Relaxed structures: I-42m Cu2HgSiTe4(110) on P212121 BaSiO3(001)

2 cells of Cu2HgSiTe4(110) on 4 of BaSiO3(001), with [1-1-1] along [110]; the film is strained by +1.3% and −1.5% in the plane and +0.1% along its normal. The learned potential PET-MAD placed the film on the substrate, for up to three pairs of terminations. DFT then relaxed up to 6 Å on each side of the interface, with the rest of the substrate held and the rest of the film rigid, and the same atoms of each slab alone.

The interface (24 Ba, 24 Cu, 12 Hg, 72 O, 36 Si and 48 Te atoms), relaxed in r2SCAN+rVV10:
216
Lattice="4.5694 5.5765 0 -9.1388 11.153 0 0 0 57.6" pbc="T T F"
O -1.097 2.272 6.651
O -5.666 7.848 6.651
O -1.097 7.848 6.651
O -5.666 13.425 6.651
Ba 1.258 3.793 6.941
Ba -3.311 9.37 6.941
Ba 1.258 9.37 6.941
Ba -3.311 14.946 6.941
O -1.102 5.154 7.438
O 3.467 5.154 7.438
O -5.672 10.731 7.438
O -1.102 10.731 7.438
Si -0.798 1.128 7.707
Si -5.368 6.704 7.707
Si -0.798 6.704 7.707
Si -5.368 12.281 7.707
O 0.84 1.173 8.088
O -3.729 6.75 8.088
O 0.84 6.75 8.088
O -3.729 12.326 8.088
O -1.443 7.092 9.217
O 3.126 7.092 9.217
O -6.013 12.668 9.217
O -1.443 12.668 9.217
Si -3.067 7.233 9.536
Si 1.502 7.233 9.536
Si -7.636 12.809 9.536
Si -3.067 12.809 9.536
O 1.205 3.227 9.725
O -3.364 8.803 9.725
O 1.205 8.804 9.725
O -3.364 14.38 9.725
Ba -1.025 4.535 10.391
Ba 3.545 4.535 10.391
Ba -5.594 10.111 10.391
Ba -1.025 10.111 10.391
O -3.41 6.241 10.74
O 1.159 6.241 10.74
O -7.98 11.817 10.74
O -3.41 11.817 10.74
O -1.158 3.43 12.775
O -5.727 9.006 12.775
O -1.158 9.006 12.775
O -5.727 14.583 12.775
Ba 1.054 1.756 13.098
Ba -3.515 7.333 13.098
Ba 1.054 7.333 13.098
Ba -3.515 12.909 13.098
O -1.171 6.024 13.685
O 3.398 6.024 13.685
O -5.74 11.601 13.685
O -1.171 11.601 13.685
Si -1.471 4.471 13.949
Si 3.098 4.471 13.949
Si -6.04 10.048 13.949
Si -1.471 10.048 13.949
O -3.093 4.358 14.317
O 1.476 4.358 14.317
O -7.663 9.934 14.317
O -3.093 9.934 14.317
O -0.809 4.007 15.407
O -5.378 9.584 15.407
O -0.809 9.584 15.407
O -5.378 15.16 15.407
Si 0.814 3.893 15.775
Si -3.756 9.47 15.775
Si 0.814 9.47 15.775
Si -3.756 15.046 15.775
O 1.114 2.341 16.039
O -3.456 7.917 16.039
O 1.114 7.917 16.039
O -3.456 13.494 16.039
Ba -1.231 6.609 16.626
Ba 3.339 6.609 16.626
Ba -5.8 12.185 16.626
Ba -1.231 12.185 16.626
O -3.443 4.935 16.949
O 1.127 4.935 16.949
O -8.012 10.512 16.949
O -3.443 10.512 16.949
O -1.062 2.101 19.003
O -5.497 7.623 19.046
O -1.228 7.634 18.993
O -5.718 13.301 18.965
Ba 1.233 3.785 19.308
Ba -3.311 9.353 19.3
Ba -3.33 14.986 19.328
Ba 1.278 9.429 19.363
O -5.645 10.71 19.886
O -1.026 5.083 20
O 3.441 5.101 20.002
O -1.138 10.646 20.062
Si -5.345 12.268 20.127
Si -0.806 1.085 20.211
Si -0.772 6.659 20.177
Si -5.324 6.614 20.271
O 0.849 6.921 20.417
O -3.721 12.44 20.428
O 0.822 1.136 20.583
O -3.733 6.529 20.781
O 3.094 7.177 21.64
O -6.007 12.707 21.596
O -1.393 7.107 21.655
O -1.462 12.78 21.657
Si 1.441 7.25 21.966
Si -7.617 12.778 22.007
Si -3.121 12.826 21.957
Si -2.985 7.254 22.072
O -3.322 8.813 22.073
O -3.447 14.38 22.196
O 1.183 3.156 22.283
O 1.141 8.805 22.26
Ba -5.599 10.043 22.704
Ba 3.411 4.504 22.795
Ba -0.996 4.477 22.926
O 1.071 6.034 22.912
Ba -1.085 10.152 22.857
O -3.435 11.666 22.981
O -7.852 11.688 23.163
O -3.174 6.389 23.434
Cu -2.653 7.455 24.965
Cu -8.189 11.717 25.046
Te 3.204 7.15 25.259
Te -3.662 9.691 25.483
Te -0.622 7.781 26.739
Te 0.519 4.193 26.774
Te -1.87 12.45 26.844
Si 1.656 6.472 27.052
Te -7.37 10.562 27.064
Si -5.219 9.078 27.26
Hg -0.073 10.45 27.506
Hg -6.885 13.318 27.457
Cu -0.56 3.64 29.071
Te 3.105 6.808 29.099
Cu -1.782 7.772 29.087
Cu -2.918 11.956 29.134
Te -3.686 9.508 29.199
Cu -4.217 16.165 29.217
Te -2.585 5.314 29.36
Te -4.873 13.686 29.393
Te 0.659 3.698 31.375
Hg 1.54 6.388 31.37
Te -0.615 8.226 31.37
Hg -5.314 9.177 31.37
Si 0.42 10.541 31.375
Te -7.469 11.014 31.37
Te -1.626 12.062 31.375
Si -6.434 13.329 31.375
Te -2.607 5.331 33.361
Te -4.891 13.696 33.361
Cu -0.734 3.582 33.528
Cu -3.019 11.946 33.528
Cu -1.871 7.769 33.55
Cu -4.155 16.134 33.55
Te 3.1 6.722 33.719
Te -3.754 9.51 33.719
Te 0.527 4.043 35.703
Si 1.562 6.358 35.708
Te -0.484 7.88 35.708
Si -5.292 9.147 35.708
Hg 0.397 10.571 35.703
Te -7.338 10.668 35.708
Te -1.757 12.408 35.703
Hg -6.457 13.359 35.703
Te 3.105 6.725 37.694
Te -3.749 9.513 37.694
Cu -0.728 3.586 37.883
Cu -1.877 7.764 37.861
Cu -3.013 11.951 37.883
Cu -4.161 16.129 37.861
Te -2.612 5.327 38.052
Te -4.896 13.692 38.052
Te 0.659 3.698 40.041
Hg 1.54 6.388 40.036
Te -0.615 8.226 40.036
Hg -5.314 9.177 40.036
Si 0.42 10.541 40.041
Te -7.469 11.014 40.036
Te -1.626 12.062 40.041
Si -6.434 13.329 40.041
Te -2.607 5.331 42.027
Te -4.891 13.696 42.027
Cu -0.734 3.582 42.194
Cu -1.871 7.769 42.216
Cu -3.019 11.946 42.194
Cu -4.155 16.134 42.216
Te 3.1 6.722 42.385
Te -3.754 9.51 42.385
Te 0.527 4.043 44.369
Si 1.562 6.358 44.374
Te -0.484 7.88 44.374
Si -5.292 9.147 44.374
Hg 0.397 10.571 44.369
Te -7.338 10.668 44.374
Te -1.757 12.408 44.369
Hg -6.457 13.359 44.369
Te 3.175 6.686 46.316
Te -3.679 9.474 46.316
Cu -0.785 3.58 46.519
Cu -3.07 11.945 46.519
Cu -1.722 7.722 46.652
Cu -8.576 10.511 46.652
Te -2.652 5.313 46.75
Te -4.937 13.678 46.75
Hg 1.099 6.63 48.166
Hg -5.755 9.418 48.166
Te 0.751 3.791 48.563
Te -1.534 12.156 48.563
Si 0.455 10.534 48.835
Si -6.399 13.322 48.835
Te -0.84 8.342 48.984
Te -7.694 11.131 48.984
Cu -1.111 4.209 50.072
Cu -3.396 12.574 50.072
Te -2.971 5.47 50.948
Te -5.255 13.835 50.948

The strained slab of I-42m Cu2HgSiTe4(110) alone (24 Cu, 12 Hg, 12 Si and 48 Te atoms), relaxed in r2SCAN+rVV10:
96
Lattice="4.5694 5.5765 0 -9.1388 11.153 0 0 0 40.32" pbc="T T F"
Te 2.758 6.855 7.101
Te -4.095 9.644 7.101
Cu -2.237 8.373 7.953
Cu -9.092 11.159 7.953
Te 0.341 4.137 9.089
Te -1.944 12.503 9.089
Si 1.62 6.346 9.212
Si -5.233 9.134 9.211
Te -0.386 7.972 9.456
Te -7.24 10.759 9.456
Hg 0.005 10.781 9.854
Hg -6.85 13.568 9.853
Te 3.072 6.723 11.291
Te -3.782 9.512 11.291
Cu -0.597 3.56 11.399
Cu -2.882 11.925 11.399
Cu -1.904 7.792 11.504
Cu -4.189 16.156 11.504
Te -2.526 5.324 11.725
Te -4.811 13.689 11.725
Te 0.666 3.706 13.664
Hg 1.547 6.396 13.659
Te -0.608 8.234 13.66
Hg -5.308 9.185 13.659
Si 0.427 10.549 13.664
Te -7.462 11.022 13.66
Te -1.619 12.07 13.664
Si -6.427 13.337 13.664
Te -2.6 5.339 15.65
Te -4.884 13.704 15.65
Cu -0.727 3.59 15.817
Cu -1.864 7.777 15.839
Cu -3.012 11.954 15.817
Cu -4.149 16.142 15.839
Te 3.107 6.73 16.008
Te -3.747 9.518 16.008
Te 0.534 4.051 17.992
Si 1.569 6.366 17.997
Te -0.477 7.888 17.997
Si -5.285 9.155 17.997
Hg 0.404 10.579 17.992
Te -7.331 10.676 17.997
Te -1.75 12.416 17.992
Hg -6.45 13.367 17.992
Te 3.112 6.733 19.983
Te -3.742 9.521 19.983
Cu -0.721 3.594 20.172
Cu -1.87 7.772 20.15
Cu -3.006 11.959 20.172
Cu -4.154 16.137 20.15
Te -2.605 5.335 20.341
Te -4.889 13.7 20.341
Te 0.666 3.706 22.33
Hg 1.547 6.396 22.325
Te -0.608 8.234 22.325
Hg -5.308 9.185 22.325
Si 0.427 10.549 22.33
Te -7.462 11.022 22.325
Te -1.619 12.07 22.33
Si -6.427 13.337 22.33
Te -2.6 5.339 24.316
Te -4.884 13.704 24.316
Cu -0.727 3.59 24.483
Cu -1.864 7.777 24.505
Cu -3.012 11.954 24.483
Cu -4.149 16.142 24.505
Te 3.107 6.73 24.674
Te -3.747 9.518 24.674
Te 0.534 4.051 26.658
Si 1.569 6.366 26.663
Te -0.477 7.888 26.662
Si -5.285 9.155 26.663
Hg 0.404 10.579 26.658
Te -7.331 10.676 26.662
Te -1.75 12.416 26.658
Hg -6.45 13.367 26.658
Te 3.182 6.694 28.605
Te -3.672 9.482 28.605
Cu -0.778 3.588 28.808
Cu -3.063 11.953 28.808
Cu -1.715 7.73 28.941
Cu -8.569 10.518 28.941
Te -2.645 5.321 29.039
Te -4.93 13.685 29.039
Hg 1.106 6.638 30.455
Hg -5.748 9.426 30.455
Te 0.758 3.799 30.852
Te -1.527 12.164 30.852
Si 0.462 10.542 31.124
Si -6.392 13.331 31.124
Te -0.833 8.35 31.273
Te -7.687 11.139 31.273
Cu -1.105 4.217 32.361
Cu -3.389 12.582 32.361
Te -2.964 5.478 33.237
Te -5.248 13.843 33.237
